Relaxed surfaces of Li2CuP (P63/mmc)

Miller indices refer to the conventional cell with roughly a = 4.0 Å, c = 7.7 Å. A slab's termination, or an adsorbate's site, needn't be the most stable one. Unless it was free, the lattice is the bulk crystal's, which may come from another functional.

A (0001) slab (4 Cu, 8 Li and 4 P atoms), relaxed in r2SCAN:
16
Lattice="3.9955 0 0 -1.9978 3.4602 0 0 0 28.2932" pbc="T T F"
Li 0 2.307 7.137
P 1.998 1.153 8.313
Cu 0 0 8.362
Li 0 2.307 9.643
Li 1.998 1.153 10.939
Cu 0 0 12.211
P 0 2.307 12.214
Li 1.998 1.153 13.491
Li 0 2.307 14.802
Cu 0 0 16.083
P 1.998 1.153 16.079
Li 0 2.307 17.354
Li 1.998 1.153 18.65
Cu 0 0 19.932
P 0 2.307 19.98
Li 1.998 1.153 21.156
